Relaxed structures: amorphous Ni50Ti28N22

A learned potential made each cell by melting and quenching, and DFT then relaxed it at 0 K.

A cell of the glass, with its volume free (22 N, 50 Ni and 28 Ti atoms), relaxed in r2SCAN:
100
Lattice="10.3547 0 0 0 10.3547 0 0 0 10.3547" pbc="T T T"
Ni 1.58 7.61 0.047
Ti 2.719 1.459 0.121
Ni 10.214 1.758 0.216
Ni 7.928 2.832 0.185
Ni 4.116 7.448 0.219
Ti 6.7 8.032 0.205
Ni 0.736 9.833 0.242
N 4.374 2.8 0.258
Ti 8.35 0.19 0.453
Ti 5.43 4.848 0.605
N 4.991 9.052 0.609
N 6.68 1.308 0.742
Ni 9.874 4.076 0.808
N 3.581 5.803 0.917
N 7.038 6.218 1.124
Ti 3.107 9.357 1.268
Ti 1.887 4.874 1.391
Ni 10.328 6.346 1.643
N 7.51 9.16 1.81
Ni 9.373 8.615 1.9
Ti 5.79 10.337 1.918
N 3.706 0.72 1.974
Ni 1.168 2.454 2.026
Ti 4.383 2.594 2.148
Ni 0.172 0.326 2.338
Ni 9.146 2.291 2.297
Ti 7.829 4.686 2.34
N 2.69 3.399 2.409
N 5.867 4.01 2.41
Ni 6.846 2.241 2.45
Ni 1.173 8.31 2.595
Ti 3.499 6.898 2.698
Ti 7.073 7.453 2.885
Ni 10.31 4.271 3.18
N 2.971 8.784 3.324
N 5.263 7.198 3.501
Ti 8.247 10.159 3.544
Ti 2.441 0.457 3.605
Ni 1.608 5.936 3.833
N 7.643 5.815 3.918
Ti 9.582 6.984 3.895
Ti 5.47 5.232 4.005
N 6.105 10.059 4.081
Ni 0.106 2.023 4.225
N 3.453 5.285 4.151
Ti 2.431 3.503 4.319
Ni 8.06 2.281 4.471
N 8.132 8.305 4.596
Ni 0.292 9.975 4.605
Ti 5.772 1.528 4.71
Ti 4.731 8.756 4.716
Ni 8.779 4.742 4.942
Ti 1.806 8.179 5.027
Ni 3.519 1.551 5.426
Ni 0.607 4.123 5.589
Ti 7.294 6.728 5.78
Ni 6.767 3.904 5.88
Ni 0.343 6.431 5.851
N 5.659 5.498 5.96
Ti 7.164 9.633 6.002
Ti 3.506 5.754 6.064
Ni 9.372 8.455 6.061
Ni 9.231 0.617 6.193
Ni 1.208 1.531 6.204
N 3.435 7.849 6.184
N 5.99 8.144 6.182
Ni 9.155 2.946 6.419
Ni 3.114 9.787 6.488
Ni 7.106 1.676 6.767
Ni 4.919 2.876 6.954
Ni 2.425 3.379 7.005
Ni 0.857 9.613 6.963
Ni 5.129 0.507 7.132
Ni 8.985 5.474 7.337
N 3.839 4.496 7.566
Ni 1.171 5.263 7.617
Ni 2.24 7.55 7.607
Ti 4.806 8.188 7.702
Ni 3.115 1.293 7.997
Ti 5.748 5.187 7.969
Ni 0.032 7.401 7.991
Ni 7.652 3.566 8.122
Ni 7.92 7.469 8.217
Ni 9.354 9.581 8.308
Ni 8.741 1.448 8.536
Ti 10.106 3.396 8.475
Ni 6.896 10.058 8.459
Ni 0.815 1.029 8.598
N 5.014 6.665 9.016
Ni 2.386 9.518 8.964
Ni 3.784 3.442 9.058
Ti 3.101 5.788 9.123
Ti 5.828 1.998 9.399
Ni 4.633 10.054 9.42
N 8.027 8.958 9.459
N 6.685 4.114 9.602
Ni 0.305 5.716 9.679
Ni 1.573 3.517 9.76
Ti 8.201 5.486 9.935
Ni 9.517 7.831 10.098

A cell of the glass, with its volume free (22 N, 50 Ni and 28 Ti atoms), relaxed in r2SCAN:
100
Lattice="10.3787 0 0 0 10.3787 0 0 0 10.3787" pbc="T T T"
N 0.36 4.471 0.325
Ti 6.67 2.433 0.404
Ni 6.003 10.134 0.424
N 4.463 3.379 0.457
Ni 1.625 0.594 0.621
Ti 10.202 2.479 0.575
Ti 2.444 3.828 0.744
Ni 8.072 8.787 0.761
Ni 3.615 9.775 0.867
Ni 5.222 7.883 1.013
Ti 7.295 6.022 1.113
Ni 1.499 8.555 1.164
N 5.188 6.05 1.482
Ni 9.986 10.282 1.535
Ni 9.836 7.395 1.568
Ni 4.4 1.864 1.666
N 6.863 3.925 1.792
Ti 3.104 6.456 1.813
Ni 7.596 0.416 1.92
Ti 4.978 4.216 2.332
Ti 0.335 4.886 2.254
N 8.888 5.867 2.334
N 9.779 3.086 2.442
N 2.599 4.572 2.538
Ni 0.838 1.893 2.7
Ni 5.16 10.27 2.694
Ni 2.773 0.671 2.803
Ni 6.769 8.369 2.814
Ni 6.528 2.292 2.907
Ni 3.435 8.571 2.877
Ti 8.256 4.131 3.136
Ni 8.898 9.252 3.211
Ni 1.253 7.099 3.278
Ni 5.067 6.563 3.434
Ti 1.029 9.416 3.487
Ti 9.119 1.442 3.838
Ti 9.052 6.944 4.04
Ni 6.937 0.336 4.135
Ni 4.516 1.845 4.145
Ti 2.431 3.151 4.102
Ni 2.86 5.545 4.203
Ti 5.299 8.68 4.715
N 8.662 3.225 4.805
Ni 5.04 4.254 4.773
Ni 0.426 5.274 4.78
Ni 3.423 10.154 4.795
Ni 1.222 0.994 4.899
Ni 2.912 7.783 5.047
Ni 7.661 8.711 5.124
Ni 6.679 6.476 5.186
Ti 6.91 2.65 5.43
Ni 9.882 9.471 5.517
Ni 0.665 7.466 5.573
N 9.813 0.986 5.713
N 4.932 2.531 5.838
Ni 8.478 4.892 5.765
N 1.836 2.89 6.014
Ti 10.21 2.985 6.013
Ni 5.511 0.471 6.051
Ti 4.39 6.191 6.165
Ni 7.959 0.51 6.311
Ni 1.784 9.518 6.448
Ni 2.098 4.84 6.471
Ti 3.211 1.451 6.581
Ni 8.608 7.243 6.633
Ni 4.059 9 6.883
Ni 6.412 8.26 6.99
N 7.383 3.869 7.215
Ni 10.348 5.834 7.172
Ni 2.371 7.274 7.424
Ti 5.23 3.364 7.581
Ti 10.196 0.508 7.671
N 1.774 0.611 7.756
Ni 0.171 8.194 7.781
N 9.964 2.555 7.933
Ti 7.027 5.762 7.862
N 5.078 5.284 8.028
N 3.52 2.697 8.12
Ni 8.402 9.238 8.148
Ti 7.903 2.262 8.166
N 1.096 4.798 8.218
Ti 6.234 0.086 8.327
Ti 1.56 2.87 8.268
Ni 4.772 7.15 8.312
N 5.982 2.015 8.915
Ti 9.446 4.34 9.045
Ti 2.04 9.447 8.996
Ni 4.468 9.314 9.198
Ni 8.929 7.062 9.319
Ni 6.643 8.154 9.429
Ti 3.894 1.685 9.706
N 7.835 5.531 9.668
Ti 1.027 6.156 9.663
Ni 10.16 9.103 9.899
Ni 8.477 0.555 10.03
N 8.459 2.618 10.028
Ti 4.685 5.275 10.035
Ni 3.144 7.504 9.954
N 1.814 2.206 10.129
N 2.856 5.633 10.328

A cell of the glass, with its volume free (22 N, 50 Ni and 28 Ti atoms), relaxed in r2SCAN:
100
Lattice="10.4056 0 0 0 10.4056 0 0 0 10.4056" pbc="T T T"
Ni 7.817 6.169 0.149
N 9.588 6.911 0.099
Ni 2.026 4.432 0.291
Ti 8.449 8.736 0.393
Ni 5.373 6.876 0.547
Ti 2.79 7.237 0.452
N 1.172 1.5 0.622
Ni 5.986 9.415 0.645
Ni 3.544 9.814 0.711
Ti 7.861 3.445 1.091
Ni 4.059 4.976 1.14
Ti 1.127 9.946 1.109
Ni 7.353 1.051 1.404
Ni 5.421 2.855 1.422
Ti 2.973 2.026 1.5
Ti 0.154 3.074 1.589
N 1.343 7.459 1.767
N 8.996 1.89 1.901
Ni 6.295 5 2.053
Ti 9.843 6.9 2.06
Ni 5.083 0.652 2.282
N 8.706 8.547 2.308
Ni 2.005 5.768 2.357
Ni 7.233 7.071 2.445
Ni 4.682 8.577 2.431
Ni 7.142 9.45 2.865
Ni 8.557 4.85 3.056
Ti 4.51 6.399 3.069
N 1.009 9.91 3.143
Ni 2.98 10.169 3.113
Ni 1.883 3.658 3.228
Ni 4.178 4.008 3.191
N 10.259 3.957 3.423
Ti 1.705 8.03 3.587
Ni 6.423 3.247 3.696
Ni 7.158 1.119 3.868
Ti 9.638 9.433 3.874
Ni 3.667 1.873 3.978
Ni 1.221 1.078 4.146
Ti 9.304 2.422 4.244
N 10.3 7.577 4.335
Ni 5.181 10.052 4.327
Ni 6.558 5.51 4.39
Ni 6.156 7.893 4.395
Ti 0.342 5.543 4.509
Ni 8.528 6.858 4.506
Ni 2.79 5.677 4.72
Ni 3.732 8.127 4.679
Ni 4.851 3.934 5.439
Ni 5.458 1.637 5.519
Ti 2.224 3.222 5.513
N 0.564 2.083 5.568
Ni 3.366 0.226 5.749
Ti 7.327 9.925 5.684
N 9.383 9.902 5.944
N 8.514 3.003 6.005
Ti 5.016 6.266 6.13
Ti 8.126 4.937 6.317
Ni 7.18 7.27 6.37
Ti 9.938 8.004 6.4
Ni 5.122 8.796 6.385
Ni 2.234 7.312 6.534
Ti 0.964 0.304 6.569
Ni 0.712 5.277 6.873
Ti 7.055 2.281 7.031
Ni 3.238 5.056 6.969
Ti 10.153 2.947 7.136
Ni 3.707 2.495 7.18
N 1.097 8.737 7.351
N 7.143 0.277 7.612
N 2.876 0.662 7.558
Ni 5.514 3.961 7.748
N 9.504 4.827 7.789
Ti 5.005 0.567 8.006
Ti 9.062 10.249 8.012
Ni 8.845 6.544 8.094
N 0.093 1.292 8.245
N 4.833 9.072 8.206
Ti 2.836 9.159 8.24
Ni 6.483 5.967 8.284
Ni 4.349 7.266 8.261
N 8.875 8.364 8.281
Ti 6.754 8.516 8.436
Ni 2.027 3.842 8.455
Ni 2.022 6.282 8.699
Ni 8.11 4.026 8.938
Ti 1.942 1.647 9.077
Ni 3.992 5.294 9.25
Ti 0.335 8.166 9.26
Ni 7.237 0.452 9.518
Ni 6.364 2.543 9.484
Ti 10.33 5.171 9.673
Ni 3.973 3.039 9.771
Ni 6.008 4.649 10.149
N 2.176 9.011 10.056
Ti 9.612 1.385 10.231
N 10.011 9.795 10.216
N 9.469 3.509 10.317
N 6.734 7.89 10.274
Ni 4.958 1.015 10.372

A cell of the glass, with its volume free (22 N, 50 Ni and 28 Ti atoms), relaxed in r2SCAN:
100
Lattice="10.3972 0 0 0 10.3972 0 0 0 10.3972" pbc="T T T"
Ni 3.896 6.545 0.131
Ni 9.56 8.812 0.111
Ni 7.959 1.877 0.269
Ni 6.451 5.933 0.37
Ti 5.424 8.511 0.402
Ti 10.326 0.892 0.698
N 9.562 2.811 0.705
Ti 8.766 4.695 0.766
Ni 1.312 8.082 0.766
Ni 5.745 1.718 1.207
Ni 7.665 7.76 1.224
Ni 2.252 10.188 1.418
Ti 7.749 10.16 1.411
N 1.688 1.546 1.46
N 0.258 5.286 1.509
Ti 0.952 3.41 1.578
Ti 4.892 4.402 1.579
Ni 9.909 6.961 1.647
N 2.888 4.014 1.796
Ti 2.228 5.899 1.842
Ni 3.414 8.252 1.756
Ti 3.468 2.137 2.34
Ni 5.234 6.806 2.269
Ni 4.761 10.156 2.305
Ni 10.367 9.209 2.422
N 9.486 0.48 2.513
Ti 8.685 2.432 2.567
N 8.142 4.305 2.707
Ni 7.424 5.967 2.713
Ni 6.623 8.816 3.141
Ni 6.469 1.022 3.34
Ti 0.951 1.198 3.482
N 0.097 3.08 3.483
Ti 9.894 5.095 3.451
Ni 8.745 7.822 3.519
N 4.861 3.749 3.569
N 2.111 6.132 3.73
Ti 1.869 8.131 3.672
Ni 4.363 8.375 3.915
N 2.822 1.77 4.181
Ti 6.764 3.893 4.192
Ti 4.045 5.621 4.25
Ti 8.631 10.359 4.248
N 7.766 1.977 4.347
Ni 6.093 6.791 4.524
Ti 3.436 0.111 4.988
Ti 9.525 2.598 5.234
Ti 4.155 2.932 5.246
Ni 5.772 9.915 5.151
N 10.11 5.744 5.345
Ni 8.185 5.862 5.281
N 0.026 0.875 5.363
Ni 7.542 8.455 5.455
Ti 9.815 7.788 5.624
N 1.403 7.94 5.609
Ti 1.66 5.933 5.655
N 3.2 4.594 5.763
Ni 1.105 9.809 5.819
N 4.827 1.059 5.92
Ni 3.251 8.08 5.959
Ti 6.735 1.548 6.086
N 6.143 3.585 6.076
Ni 9.183 -0.001 6.562
Ni 6.051 5.448 6.568
Ni 5.459 7.891 6.563
Ni 7.955 3.715 6.705
N 9.977 3.27 7.042
Ti 0.913 1.582 7.173
Ti 9.818 5.271 7.314
Ni 7.755 7.076 7.338
Ni 7.081 9.769 7.388
Ni 1.345 7.579 7.599
Ni 2.811 9.728 7.647
N 2.604 2.333 7.66
Ti 2.905 4.269 7.746
N 1.376 5.646 7.727
Ni 4.241 1.234 7.77
Ni 5.598 3.327 7.787
Ni 9.421 8.517 7.995
Ni 3.712 7.105 8.136
Ni 7.45 2.022 8.336
Ni 4.997 9.269 8.473
Ni 7.422 5.029 8.651
Ni 5.93 7.017 8.765
Ni 8.889 0.253 9.023
Ti 9.588 2.935 9.021
Ti 0.898 9.573 8.988
N 0.415 1.218 9.074
Ni 4.814 4.981 9.133
N 9.495 5.012 9.28
Ni 7.419 8.769 9.452
Ni 6.323 0.502 9.601
Ti 2.332 1.811 9.647
Ni 8.714 6.77 9.602
Ti 0.917 5.874 9.687
Ni 4.527 2.611 9.801
Ni 3.028 8.669 9.762
Ni 6.527 3.581 10.186
Ni 2.789 4.246 10.281
Ni 4.137 0.313 10.354

A cell of the glass, with its volume free (22 N, 50 Ni and 28 Ti atoms), relaxed in r2SCAN:
100
Lattice="10.3121 0 0 0 10.3121 0 0 0 10.3121" pbc="T T T"
Ni 5.795 5.668 0.117
Ni 9.675 4.196 0.269
Ni 4.818 7.738 0.302
Ni 3.52 2.708 0.39
Ni 9.871 0.345 0.577
N 3.715 0.922 0.586
Ti 3.274 9.311 0.748
Ni 7.25 7.577 0.939
Ti 5.814 1.119 1.048
Ni 1.398 5.201 0.955
Ni 8.32 2.155 1.059
Ni 9.465 6.5 1.093
Ni 7.835 9.876 1.233
N 6.6 2.964 1.4
Ni 0.616 2.533 1.485
Ti 7.509 4.732 1.576
Ni 1.251 7.542 1.619
Ni 4.57 4.242 1.801
Ni 3.257 6.263 1.819
Ni 5.759 9.17 2.231
Ni 5.618 6.568 2.284
Ti 1.029 10.254 2.45
Ni 10.102 4.73 2.612
N 2.991 9.686 2.623
Ti 9.31 8.377 2.691
Ti 3.577 1.237 2.832
N 1.601 1.803 2.935
N 5.769 0.852 3.009
Ni 8.958 2.934 3.169
Ti 7.988 0.604 3.299
N 6.515 5.134 3.29
Ti 6.099 2.997 3.421
Ti 2.125 3.84 3.366
N 0.908 8.229 3.355
N 4.112 3.455 3.486
Ti 2.964 8.01 3.659
N 2.569 5.897 3.776
N 4.93 7.599 3.814
N 8.726 7.045 4.012
N 9.827 10.28 3.951
Ti 0.532 6.37 4.057
Ti 4.531 5.516 4.201
Ti 6.839 7.814 4.26
Ti 8.095 5.197 4.499
Ti 0.427 1.729 4.605
N 3.665 0.947 4.785
N 7.204 9.598 4.916
Ti 5.588 0.492 4.966
Ni 7.906 2.606 5.186
Ti 0.752 9.185 5.25
N 1.776 3.227 5.27
Ni 10.145 3.972 5.336
N 6.021 2.34 5.463
Ti 3.909 2.843 5.503
N 2.696 8.625 5.535
Ni 8.795 0.145 5.631
Ni 2.165 5.081 5.605
Ni 9.177 7.783 5.682
Ni 4.566 7.925 5.736
Ni 6.156 4.128 5.983
N 1.136 0.701 6.288
Ti 3.109 0.11 6.417
Ni 6.532 6.569 6.351
Ni 4.321 5.474 6.557
Ni 0.226 6.085 6.667
Ni 8.309 4.763 6.876
N 5.331 0.03 7.031
Ti 6.986 9.166 6.953
Ti 2.471 7.41 7.102
Ni 9.06 2.283 7.153
Ti 1.574 2.569 7.169
N 3.455 2.009 7.3
N 8.22 0.532 7.406
Ti 6.527 1.743 7.388
Ni 8.534 6.991 7.717
Ni 0.167 8.244 7.695
Ti 10.283 0.216 7.935
Ni 2.199 5.195 8.012
Ni 4.057 3.59 8.109
Ni 10.253 4.176 8.065
Ni 4.637 8.825 8.058
Ni 6.232 4.985 8.167
Ni 4.318 6.524 8.543
Ni 2.329 9.331 8.645
Ni 6.492 7.401 8.778
Ti 4.166 0.941 8.883
Ni 8.078 3.461 8.962
Ni 7.99 0.798 9.317
Ti 0.313 6.251 9.295
N 6.082 1.298 9.354
Ni 10.113 2.139 9.401
Ni 1.645 3.51 9.617
Ni 8.053 5.749 9.631
Ti 8.657 8.485 9.67
Ti 5.859 3.343 9.845
Ni 6.173 9.535 9.832
Ni 2.489 7.134 9.881
Ni 3.524 4.961 10.091
Ni 0.655 8.809 10.083
Ni 1.78 0.964 10.16

A cell of the glass, with its volume free (22 N, 50 Ni and 28 Ti atoms), relaxed in r2SCAN:
100
Lattice="10.3719 0 0 0 10.3719 0 0 0 10.3719" pbc="T T T"
Ni 1.138 2.508 0.018
Ni 2.949 1.007 0.079
Ni 0.896 4.751 0.078
Ni 0.87 7.156 0.298
Ti 3.085 8.837 0.375
Ni 5.077 7.479 0.724
Ni 5.03 10.344 0.731
Ni 7.216 0.867 0.833
Ni 9.343 9.387 0.851
Ni 6.907 8.92 0.958
Ni 8.707 7.189 1.202
Ni 0.863 0.585 1.432
Ni 4.788 2.198 1.429
N 8.531 2.2 1.393
N 6.538 4.376 1.359
Ni 4.681 4.636 1.926
Ni 2.251 4.779 1.89
Ti 10.242 3.092 2.003
Ni 10.24 5.579 1.99
Ni 3.082 6.928 2.011
Ni 2.39 2.46 2.068
Ti 0.77 8.444 2.417
N 2.772 8.817 2.356
Ni 7.648 5.49 2.45
Ti 3.314 0.391 2.599
Ti 7.076 2.952 2.601
Ni 4.969 8.891 2.677
Ti 8.692 0.515 2.926
Ni 5.873 0.685 2.982
Ti 7.31 8.252 3.081
Ni 5.263 6.637 3.187
Ni 0.594 1.058 3.725
Ni 4.448 2.994 3.708
Ni 9.229 6.947 3.717
Ni 3.451 5.252 3.857
Ni 1.244 6.137 3.882
N 7.224 1.555 4.047
N 10.239 2.839 3.984
Ni 1.533 3.792 3.964
N 7.447 4.272 4.04
Ti 3.2 8.148 4.235
N 8.31 9.455 4.327
N 1.242 7.942 4.39
Ni 2.724 1.817 4.565
Ti 9.368 4.588 4.57
Ni 10.155 9.165 4.567
Ni 4.349 10.335 4.782
Ti 6.705 5.844 4.969
Ni 5.636 8.346 5.021
Ti 6.295 2.98 5.239
Ti 6.958 0.176 5.368
N 8.556 6.362 5.426
N 0.514 0.402 5.516
Ni 4.387 6.358 5.64
Ni 3.433 4.001 5.779
Ti 0.438 2.378 5.887
Ni 2.248 10.288 6.011
Ti 8.378 8.185 6.084
Ni 1.133 4.908 6.263
Ti 1.31 7.419 6.269
N 9.757 4.122 6.459
N 6.691 4.543 6.574
Ti 3.833 1.775 6.666
Ni 3.716 8.375 6.754
N 8.197 0.027 6.926
N 5.889 1.692 6.911
N 10.156 8.297 6.924
Ni 5.266 10.136 7.081
Ni 6.137 7.713 7.202
Ti 8.293 5.45 7.31
Ti 10.167 10.274 7.281
Ni 2.972 5.927 7.403
Ti 7.983 1.994 7.558
Ti 5.071 4.593 7.605
N 10.035 1.801 7.921
N 7.87 7.517 7.935
Ni 2.474 3.698 7.996
Ni 1.525 1.511 8.269
Ti 10.27 3.728 8.419
Ni 3.166 10.098 8.417
Ni 0.925 5.927 8.507
N 3.326 2.015 8.625
Ni 4.621 6.859 8.692
Ni 2.318 7.868 8.677
Ti 7.539 9.718 8.703
N 8.363 4.011 8.776
Ti 9.709 7.777 8.78
Ti 5.357 1.535 8.975
Ni 5.245 9.023 9.193
N 7.462 1.346 9.324
N 5.493 3.635 9.319
N 9.517 9.697 9.271
Ni 7.107 7.28 9.607
Ni 1.042 9.676 9.743
Ni 9 5.469 9.928
Ti 9.478 1.209 10.011
Ni 3.018 5.911 10.126
Ti 7.367 3.242 10.226
Ti 3.56 3.517 10.189
Ti 5.775 5.44 10.324
